Relaxed crystal structures

Ba2CaSi4B2O14 (I-42m), relaxed in PBE0:
{"group": "I-42m", "cell": {"a": 10.949, "c": 10.308}, "sites": [["Ba", "8i", 0.2042, 0.2042, 0.4983], ["Ca", "4e", 0, 0, 0.2548], ["Si", "16j", 0.0146, 0.2987, 0.7638], ["B", "8f", 0.1669, 0, 0], ["O", "8i", 0.0937, 0.0937, 0.0657], ["O", "16j", 0.0026, 0.1972, 0.3452], ["O", "16j", 0.0599, 0.2461, 0.9024], ["O", "16j", 0.1108, 0.3765, 0.2125]]}

Ba4CaSnSi8B4O28 (Fmm2), relaxed in PBE0:
{"group": "Fmm2", "cell": {"a": 15.49, "b": 15.646, "c": 10.332}, "sites": [["Ba", "8c", 0, 0.2048, 0], ["Ba", "8d", 0.2067, 0, 0.0038], ["Ca", "4a", 0, 0, 0.7602], ["Sn", "4a", 0, 0, 0.2442], ["Si", "16e", 0.1431, 0.158, 0.2696], ["Si", "16e", 0.1558, 0.1426, 0.7432], ["B", "16e", 0.0841, 0.0832, 0.506], ["O", "8c", 0, 0.0921, 0.5699], ["O", "8d", 0.0984, 0, 0.4441], ["O", "16e", 0.0929, 0.1509, 0.4065], ["O", "16e", 0.0968, 0.0988, 0.8506], ["O", "16e", 0.1052, 0.1007, 0.1549], ["O", "16e", 0.1301, 0.2429, 0.7225], ["O", "16e", 0.1531, 0.0953, 0.6042], ["O", "16e", 0.2447, 0.1361, 0.2958]]}

Ba4CaZnSi8B4O28 (Cm), relaxed in PBE0:
{"group": "Cm", "cell": {"a": 10.328, "b": 15.231, "c": 9.251, "beta": 123.88}, "sites": [["Ba", "2a", 0, 0, 0], ["Ba", "2a", 0.4291, 0, 0.8118], ["Ba", "4b", 0.2138, 0.2041, 0.4102], ["Ca", "2a", 0.969, 0, 0.4186], ["Zn", "2a", 0.4312, 0, 0.3873], ["Si", "4b", 0.1169, 0.1447, 0.7295], ["Si", "4b", 0.1177, 0.3475, 0.6888], ["Si", "4b", 0.2777, 0.3604, 0.0989], ["Si", "4b", 0.3353, 0.157, 0.1305], ["B", "4b", 0.1284, 0.416, 0.2638], ["B", "4b", 0.3112, 0.4164, 0.5974], ["O", "2a", 0.5522, 0, 0.2546], ["O", "2a", 0.7601, 0, 0.6253], ["O", "4b", 0.024, 0.3434, 0.2447], ["O", "4b", 0.057, 0.2464, 0.675], ["O", "4b", 0.1487, 0.4094, 0.118], ["O", "4b", 0.1647, 0.102, 0.6081], ["O", "4b", 0.2116, 0.3777, 0.8935], ["O", "4b", 0.236, 0.3433, 0.6283], ["O", "4b", 0.2655, 0.0922, 0.2061], ["O", "4b", 0.273, 0.1382, 0.9281], ["O", "4b", 0.2779, 0.256, 0.1408], ["O", "4b", 0.2824, 0.4054, 0.4243], ["O", "4b", 0.4496, 0.3995, 0.2139], ["O", "4b", 0.4667, 0.0921, 0.5755], ["O", "4b", 0.4816, 0.4082, 0.7287]]}

Ba4CaPdSi8B4O28 (Fmm2), relaxed in PBE0:
{"group": "Fmm2", "cell": {"a": 15.227, "b": 15.321, "c": 10.494}, "sites": [["Ba", "8c", 0, 0.209, 0], ["Ba", "8d", 0.2056, 0, 0.0024], ["Ca", "4a", 0, 0, 0.7586], ["Pd", "4a", 0, 0, 0.1777], ["Si", "16e", 0.1434, 0.1576, 0.7401], ["Si", "16e", 0.1529, 0.139, 0.2726], ["B", "16e", 0.0829, 0.0841, 0.5052], ["O", "8c", 0, 0.0998, 0.4436], ["O", "8d", 0.0929, 0, 0.5697], ["O", "16e", 0.093, 0.0944, 0.164], ["O", "16e", 0.0954, 0.1539, 0.6035], ["O", "16e", 0.1019, 0.0977, 0.8488], ["O", "16e", 0.1284, 0.2419, 0.2901], ["O", "16e", 0.1549, 0.0939, 0.4105], ["O", "16e", 0.2469, 0.134, 0.7159]]}

Ba4CaCrSi8B4O28 (Fmm2), relaxed in PBE0:
{"group": "Fmm2", "cell": {"a": 15.252, "b": 15.372, "c": 10.412}, "sites": [["Ba", "8c", 0, 0.208, 0], ["Ba", "8d", 0.2062, 0, 0.0012], ["Ca", "4a", 0, 0, 0.7556], ["Cr", "4a", 0, 0, 0.1922], ["Si", "16e", 0.1428, 0.1574, 0.7374], ["Si", "16e", 0.1538, 0.1396, 0.2685], ["B", "16e", 0.083, 0.0837, 0.5016], ["O", "8c", 0, 0.097, 0.4372], ["O", "8d", 0.0934, 0, 0.5669], ["O", "16e", 0.0927, 0.0938, 0.1632], ["O", "16e", 0.0936, 0.1533, 0.6006], ["O", "16e", 0.1017, 0.0977, 0.8471], ["O", "16e", 0.1289, 0.2422, 0.2871], ["O", "16e", 0.1555, 0.0945, 0.4078], ["O", "16e", 0.2461, 0.1342, 0.7119]]}

Ba4CaCuSi8B4O28 (Fmm2), relaxed in PBE0:
{"group": "Fmm2", "cell": {"a": 15.159, "b": 15.319, "c": 10.457}, "sites": [["Ba", "8c", 0, 0.2079, 0], ["Ba", "8d", 0.206, 0, 0.0022], ["Ca", "4a", 0, 0, 0.7548], ["Cu", "4a", 0, 0, 0.1921], ["Si", "16e", 0.1431, 0.1578, 0.7371], ["Si", "16e", 0.1524, 0.1384, 0.2688], ["B", "16e", 0.0833, 0.0839, 0.502], ["O", "8c", 0, 0.0974, 0.4382], ["O", "8d", 0.0939, 0, 0.5672], ["O", "16e", 0.0908, 0.0914, 0.1647], ["O", "16e", 0.0941, 0.1536, 0.6006], ["O", "16e", 0.1021, 0.0979, 0.8467], ["O", "16e", 0.1276, 0.2415, 0.286], ["O", "16e", 0.156, 0.0945, 0.4082], ["O", "16e", 0.247, 0.1343, 0.711]]}

LiBa4CaSi8B4O28 (Cm), relaxed in PBE0:
{"group": "Cm", "cell": {"a": 10.342, "b": 15.399, "c": 9.272, "beta": 123.57}, "sites": [["Li", "2a", 0, 0, 0], ["Ba", "2a", 0.0005, 0, 0.4035], ["Ba", "2a", 0.6141, 0, 0.606], ["Ba", "4b", 0.295, 0.2996, 0.9961], ["Ca", "2a", 0.5486, 0, 0.9926], ["Si", "4b", 0.1842, 0.3589, 0.3113], ["Si", "4b", 0.1974, 0.1561, 0.2779], ["Si", "4b", 0.3765, 0.1433, 0.6795], ["Si", "4b", 0.4188, 0.3461, 0.7177], ["B", "4b", 0.2046, 0.083, 0.8174], ["B", "4b", 0.3745, 0.0897, 0.1568], ["O", "2a", 0.1308, 0, 0.793], ["O", "2a", 0.309, 0, 0.1534], ["O", "4b", 0.0369, 0.4069, 0.297], ["O", "4b", 0.0441, 0.3998, 0.8002], ["O", "4b", 0.0492, 0.0959, 0.1981], ["O", "4b", 0.1028, 0.1542, 0.7984], ["O", "4b", 0.1389, 0.2567, 0.2646], ["O", "4b", 0.2329, 0.4009, 0.1913], ["O", "4b", 0.2424, 0.0935, 0.6858], ["O", "4b", 0.2858, 0.1546, 0.1774], ["O", "4b", 0.328, 0.3729, 0.5122], ["O", "4b", 0.3304, 0.134, 0.4805], ["O", "4b", 0.3549, 0.0921, 0.9905], ["O", "4b", 0.3592, 0.4037, 0.8116], ["O", "4b", 0.3761, 0.2447, 0.7305]]}

LiBa4CaSi8B4O28 (Fmm2), relaxed in PBEsol:
{"group": "Fmm2", "cell": {"a": 15.366, "b": 15.422, "c": 10.292}, "sites": [["Li", "4a", 0, 0, 0], ["Ba", "8c", 0, 0.1994, 0.2034], ["Ba", "8d", 0.2004, 0, 0.2093], ["Ca", "4a", 0, 0, 0.4534], ["Si", "16e", 0.1418, 0.1578, 0.4738], ["Si", "16e", 0.1547, 0.1397, 0.9477], ["B", "16e", 0.0846, 0.0852, 0.7122], ["O", "8c", 0, 0.0915, 0.7768], ["O", "8d", 0.0906, 0, 0.6461], ["O", "16e", 0.092, 0.1541, 0.6134], ["O", "16e", 0.0953, 0.0963, 0.057], ["O", "16e", 0.0995, 0.0966, 0.3645], ["O", "16e", 0.1296, 0.2422, 0.922], ["O", "16e", 0.1557, 0.0933, 0.8056], ["O", "16e", 0.2441, 0.1334, 0.5008]]}

Ba4CaMgSi8B4O28 (Cm), relaxed in PBE0:
{"group": "Cm", "cell": {"a": 10.314, "b": 15.226, "c": 9.261, "beta": 123.82}, "sites": [["Ba", "2a", 0, 0, 0], ["Ba", "2a", 0.3857, 0, 0.811], ["Ba", "4b", 0.1881, 0.2042, 0.4016], ["Ca", "2a", 0.9359, 0, 0.395], ["Mg", "2a", 0.4283, 0, 0.4201], ["Si", "4b", 0.0658, 0.1401, 0.7139], ["Si", "4b", 0.0891, 0.3437, 0.6816], ["Si", "4b", 0.2697, 0.3561, 0.083], ["Si", "4b", 0.3124, 0.153, 0.1227], ["B", "4b", 0.0989, 0.4163, 0.2191], ["B", "4b", 0.2526, 0.4162, 0.5519], ["O", "2a", 0.5202, 0, 0.1953], ["O", "2a", 0.6858, 0, 0.5612], ["O", "4b", 0.0227, 0.2444, 0.672], ["O", "4b", 0.1217, 0.1008, 0.5978], ["O", "4b", 0.1357, 0.4089, 0.0858], ["O", "4b", 0.1674, 0.3435, 0.5712], ["O", "4b", 0.207, 0.1233, 0.918], ["O", "4b", 0.226, 0.364, 0.8843], ["O", "4b", 0.2445, 0.4052, 0.3904], ["O", "4b", 0.2639, 0.254, 0.1351], ["O", "4b", 0.2728, 0.0921, 0.2334], ["O", "4b", 0.4187, 0.4094, 0.6965], ["O", "4b", 0.4394, 0.3982, 0.2041], ["O", "4b", 0.4434, 0.0916, 0.6013], ["O", "4b", 0.4932, 0.157, 0.1892]]}

Ba4CaMnSi8B4O28 (Fmm2), relaxed in PBE0:
{"group": "Fmm2", "cell": {"a": 15.291, "b": 15.457, "c": 10.304}, "sites": [["Ba", "8c", 0, 0.2025, 0], ["Ba", "8d", 0.2036, 0, 0.0027], ["Ca", "4a", 0, 0, 0.2499], ["Mn", "4a", 0, 0, 0.7622], ["Si", "16e", 0.1417, 0.1575, 0.2696], ["Si", "16e", 0.1552, 0.1408, 0.7391], ["B", "16e", 0.0838, 0.083, 0.5053], ["O", "8c", 0, 0.0912, 0.5742], ["O", "8d", 0.0946, 0, 0.4386], ["O", "16e", 0.0912, 0.1527, 0.4072], ["O", "16e", 0.0937, 0.0946, 0.843], ["O", "16e", 0.101, 0.0978, 0.1589], ["O", "16e", 0.1294, 0.2426, 0.7195], ["O", "16e", 0.1562, 0.0944, 0.5989], ["O", "16e", 0.2447, 0.1351, 0.2958]]}

Ba4CaPdSi8B4O28 (Fmm2), relaxed in r2SCAN:
{"group": "Fmm2", "cell": {"a": 15.224, "b": 15.338, "c": 10.474}, "sites": [["Ba", "8c", 0, 0.2084, 0], ["Ba", "8d", 0.2055, 0, 0.0032], ["Ca", "4a", 0, 0, 0.759], ["Pd", "4a", 0, 0, 0.177], ["Si", "16e", 0.1431, 0.1576, 0.74], ["Si", "16e", 0.1531, 0.1392, 0.2724], ["B", "16e", 0.0828, 0.084, 0.5048], ["O", "8c", 0, 0.099, 0.4419], ["O", "8d", 0.093, 0, 0.5702], ["O", "16e", 0.0931, 0.0949, 0.1631], ["O", "16e", 0.0948, 0.1541, 0.6032], ["O", "16e", 0.1019, 0.0974, 0.8488], ["O", "16e", 0.128, 0.2419, 0.2907], ["O", "16e", 0.1553, 0.0937, 0.4102], ["O", "16e", 0.2468, 0.1347, 0.7148]]}

Ba4CaCuSi8B4O28 (Fmm2), relaxed in r2SCAN:
{"group": "Fmm2", "cell": {"a": 15.139, "b": 15.33, "c": 10.447}, "sites": [["Ba", "8c", 0, 0.2077, 0], ["Ba", "8d", 0.2059, 0, 0.0031], ["Ca", "4a", 0, 0, 0.755], ["Cu", "4a", 0, 0, 0.1911], ["Si", "16e", 0.1429, 0.1579, 0.737], ["Si", "16e", 0.1523, 0.1386, 0.2687], ["B", "16e", 0.0833, 0.0838, 0.5016], ["O", "8c", 0, 0.097, 0.4369], ["O", "8d", 0.0941, 0, 0.5676], ["O", "16e", 0.0906, 0.0913, 0.1643], ["O", "16e", 0.0936, 0.1538, 0.6003], ["O", "16e", 0.1022, 0.0976, 0.8467], ["O", "16e", 0.1267, 0.2415, 0.2864], ["O", "16e", 0.1565, 0.0944, 0.4081], ["O", "16e", 0.2471, 0.1353, 0.71]]}
